Relaxed surfaces of HfTaAlC (P63mc)

Miller indices refer to the conventional cell with roughly a = 3.2 Å, c = 14.1 Å. A slab's termination, or an adsorbate's site, needn't be the most stable one. Unless it was free, the lattice is the bulk crystal's, which may come from another functional.

A (0001) slab (2 Al, 2 C, 2 Hf and 2 Ta atoms), relaxed in r2SCAN with the first 3 atoms held:
8
Lattice="3.1541 0 0 -1.5771 2.7316 0 0 0 26.8221" pbc="T T F"
C 0 0 10.924
Hf 1.577 0.911 12.239
Al 0 1.821 14.583
Al 1.577 0.911 7.511
Ta 0 1.821 9.699
Ta 1.577 0.911 16.802
C 0 0 18.01
Hf 0 1.821 19.311

A (10-10) slab (8 Al, 8 C, 8 Hf and 8 Ta atoms), relaxed in r2SCAN:
32
Lattice="3.1541 0 0 0 14.1661 0 0 0 26.8367" pbc="T T F"
Al 1.577 10.703 7.839
Hf 0 8.295 8.483
Ta 0 12.91 8.64
C 1.577 0.078 9.177
C 1.577 6.95 9.279
Hf 0 1.314 10.152
Ta 0 5.912 10.332
Al 0 10.688 10.317
Ta 1.577 12.954 11.14
Al 1.577 3.688 11.198
Hf 1.577 8.404 11.162
C 0 0.059 11.997
C 0 7.095 12.101
Hf 1.577 1.327 12.939
Al 1.577 10.746 12.95
Ta 1.577 5.897 13.043
Ta 0 12.98 13.794
Al 0 3.663 13.887
Hf 0 8.41 13.898
C 1.577 0.012 14.736
C 1.577 7.142 14.839
Al 0 10.771 15.639
Hf 0 1.32 15.675
Ta 0 5.871 15.696
Al 1.577 3.605 16.52
Ta 1.577 12.995 16.505
Hf 1.577 8.397 16.685
C 0 14.033 17.558
C 0 7.161 17.66
Ta 1.577 5.827 18.196
Hf 1.577 1.212 18.354
Al 0 3.62 18.997

A (10-11) slab (8 Al, 8 C, 8 Hf and 8 Ta atoms), relaxed in r2SCAN with the first 13 atoms held:
32
Lattice="3.1541 0 0 1.5771 14.4271 0 0 0 26.6258" pbc="T T F"
C 3.154 5.914 11.277
Ta 1.577 11.85 11.495
Ta 1.577 4.551 11.942
Al 3.154 2.207 12.417
C 3.154 12.869 12.618
Al 1.577 9.335 12.864
Hf 3.154 6.86 13.315
Hf 1.577 13.988 13.762
C 1.577 5.397 13.96
Ta 3.154 11.333 14.177
Ta 3.154 4.033 14.624
Al 1.577 1.69 15.099
C 1.577 12.352 15.301
Al 1.577 10.253 7.763
Hf 3.154 7.792 7.974
C 1.577 6.309 8.476
Ta 3.154 12.223 9.008
Ta 3.154 5.1 9.318
Al 1.577 2.759 9.828
C 1.577 13.397 9.807
Al 3.154 9.775 10.257
Hf 1.577 7.379 10.621
Hf 1.577 0.045 10.967
Al 3.154 8.824 15.517
Hf 1.577 6.313 16.044
Hf 3.154 13.473 16.493
C 3.154 4.93 16.783
Ta 1.577 10.834 16.819
Ta 1.577 3.531 17.109
Al 3.154 1.255 17.665
C 3.154 11.644 18.052
Hf 1.577 12.825 18.987

A (20-21) slab (16 Al, 16 C, 16 Hf and 16 Ta atoms), relaxed in r2SCAN with the first 28 atoms held:
64
Lattice="3.1541 0 0 1.5771 28.4636 0 0 0 27.69" pbc="T T F"
Al 3.154 24.437 11.578
C 3.154 6.519 11.68
Al 1.577 17.299 11.805
Hf 1.577 0.691 12.033
Hf 1.577 22.017 12.26
C 3.154 13.57 12.36
Ta 1.577 5.225 12.47
Ta 1.577 26.551 12.697
Al 1.577 10.074 12.938
C 3.154 20.62 13.04
Al 3.154 2.937 13.164
Hf 1.577 14.791 13.393
Hf 3.154 7.654 13.619
C 3.154 27.67 13.72
Ta 1.577 19.325 13.83
Ta 3.154 12.188 14.056
Al 1.577 24.175 14.297
C 1.577 6.257 14.399
Al 3.154 17.037 14.524
Hf 3.154 0.429 14.752
Hf 3.154 21.754 14.979
C 1.577 13.307 15.079
Ta 3.154 4.963 15.189
Ta 3.154 26.288 15.416
Al 3.154 9.812 15.657
C 1.577 20.358 15.759
Al 1.577 2.674 15.883
Hf 3.154 14.529 16.112
Al 1.577 10.532 7.803
Hf 3.154 8.085 8.218
C 1.577 6.657 8.854
Ta 3.154 12.622 8.86
Al 1.577 24.67 9.134
C 1.577 13.885 9.537
Hf 3.154 22.196 9.579
Ta 3.154 5.527 9.804
C 1.577 20.77 10.229
Ta 3.154 26.784 10.189
Al 3.154 10.267 10.297
Al 1.577 3.245 10.534
Hf 3.154 15.016 10.627
Hf 1.577 7.916 10.891
C 1.577 27.992 10.918
Ta 3.154 19.618 11.158
Ta 1.577 12.424 11.372
Hf 1.577 7.364 16.389
C 1.577 27.401 16.436
Ta 3.154 19.046 16.51
Ta 1.577 11.959 16.729
Al 3.154 23.911 16.981
Al 1.577 16.72 17.152
C 3.154 6.057 17.256
Hf 1.577 0.169 17.518
Ta 1.577 4.696 17.712
Hf 1.577 21.451 17.736
C 3.154 12.906 17.863
Ta 1.577 26.037 18.092
Al 3.154 2.481 18.478
C 3.154 20.133 18.589
Hf 1.577 14.179 18.771
Ta 1.577 18.763 19.011
C 3.154 26.959 19.244
Al 3.154 16.506 19.639
Hf 1.577 28.227 20.059
